Relaxed point defects in TiN2Li2 (P-3m1)

Each is one defect in a periodic cell, named by the atoms that it adds and removes. Nearby atoms may have rearranged, and its site needn't be the most stable one. Unless it was free, the lattice is the bulk crystal's, which may come from another functional.

One N vacancy (Li48N47Ti24), relaxed in r2SCAN:
119
Lattice="-9.1939 -5.3081 0 9.1939 -5.3081 0 0 0 10.7449" pbc="T T T"
Ti 0 -5.369 0.086
Ti -6.182 -5.278 0.086
Ti 6.182 -5.278 0.086
N -3.03 -8.846 1.153
N 3.03 -8.846 1.153
N -7.68 -6.163 1.153
N -4.613 -6.183 1.164
N -1.516 -6.223 1.153
N 1.516 -6.223 1.153
N 4.613 -6.183 1.164
N 7.68 -6.163 1.153
N 0 -3.557 1.164
N -3.065 -3.539 1.159
N 3.065 -3.539 1.159
Li -1.506 -9.716 2.022
Li 1.506 -9.716 2.022
Li -3.064 -7.078 1.996
Li 0 -7.108 2.022
Li 3.064 -7.078 1.996
Li -4.616 -4.405 2.022
Li -1.538 -4.449 2.022
Li 1.538 -4.449 2.022
Li 4.616 -4.405 2.022
Li -3.039 -1.762 2.022
Li 0 -1.768 1.996
Li 3.039 -1.762 2.022
Li -3.05 -8.836 3.411
Li 3.05 -8.836 3.411
Li -4.601 -6.19 3.394
Li -1.534 -6.211 3.411
Li 1.534 -6.211 3.411
Li 4.601 -6.19 3.394
Li -3.065 -3.539 3.405
Li 0 -3.543 3.394
Li 3.065 -3.539 3.405
Li -1.516 -0.877 3.411
Li 1.516 -0.877 3.411
Li 0 -8.847 3.548
N -4.599 -4.421 4.243
N -1.534 -4.426 4.243
N 1.534 -4.426 4.243
N 4.599 -4.421 4.243
N -3.061 -1.769 4.243
N 3.061 -1.769 4.243
N -3.072 -7.073 4.253
N 0 -7.071 4.259
N 3.072 -7.073 4.253
N -7.656 -4.427 4.259
N 7.656 -4.427 4.259
N 0 -1.777 4.253
Ti -1.546 -7.954 5.429
Ti 1.546 -7.954 5.429
Ti -4.607 -7.947 5.38
Ti 4.607 -7.947 5.38
Ti -6.146 -5.298 5.379
Ti -3.083 -5.307 5.38
Ti 0 -5.328 5.379
Ti 3.083 -5.307 5.38
Ti 6.146 -5.298 5.379
Ti -1.524 -2.67 5.38
Ti 1.524 -2.67 5.38
Ti 0 -0.016 5.429
N -3.059 -8.845 6.542
N 0 -8.847 6.547
N 3.059 -8.845 6.542
N -7.666 -6.189 6.542
N -4.597 -6.193 6.529
N -1.531 -6.198 6.542
N 1.531 -6.198 6.542
N 4.597 -6.193 6.529
N 7.666 -6.189 6.542
N -3.065 -3.539 6.526
N 0 -3.539 6.529
N 3.065 -3.539 6.526
Li -1.521 -9.725 7.388
Li 1.521 -9.725 7.388
Li -3.071 -7.074 7.381
Li 0 -7.091 7.388
Li 3.071 -7.074 7.381
Li -4.59 -4.425 7.352
Li -1.534 -4.417 7.352
Li 1.534 -4.417 7.352
Li 4.59 -4.425 7.352
Li -3.069 -1.774 7.352
Li 0 -1.777 7.381
Li 3.069 -1.774 7.352
Li -7.614 -6.204 8.747
Li 7.614 -6.204 8.747
Li -1.519 -6.146 8.747
Li 1.519 -6.146 8.747
Li -6.096 -3.574 8.747
Li 6.096 -3.574 8.747
Li -3.065 -3.539 8.731
Li 3.065 -3.539 8.731
Li 0 -8.847 8.814
Li -4.623 -6.178 8.763
Li 4.623 -6.178 8.763
Li 0 -3.569 8.763
N -1.521 -9.725 9.648
N 1.521 -9.725 9.648
N -3.065 -7.078 9.595
N 0 -7.091 9.648
N 3.065 -7.078 9.595
N -4.57 -4.421 9.617
N -1.548 -4.401 9.617
N 1.548 -4.401 9.617
N 4.57 -4.421 9.617
N -3.076 -1.794 9.617
N 0 -1.769 9.595
N 3.076 -1.794 9.617
Ti -1.662 -7.887 10.656
Ti 1.662 -7.887 10.656
Ti -3.126 -5.262 10.743
Ti 3.126 -5.262 10.743
Ti -1.541 -2.73 10.743
Ti 1.541 -2.73 10.743
Ti -4.526 -2.624 10.743
Ti 4.526 -2.624 10.743
Ti 0 -0.15 10.656
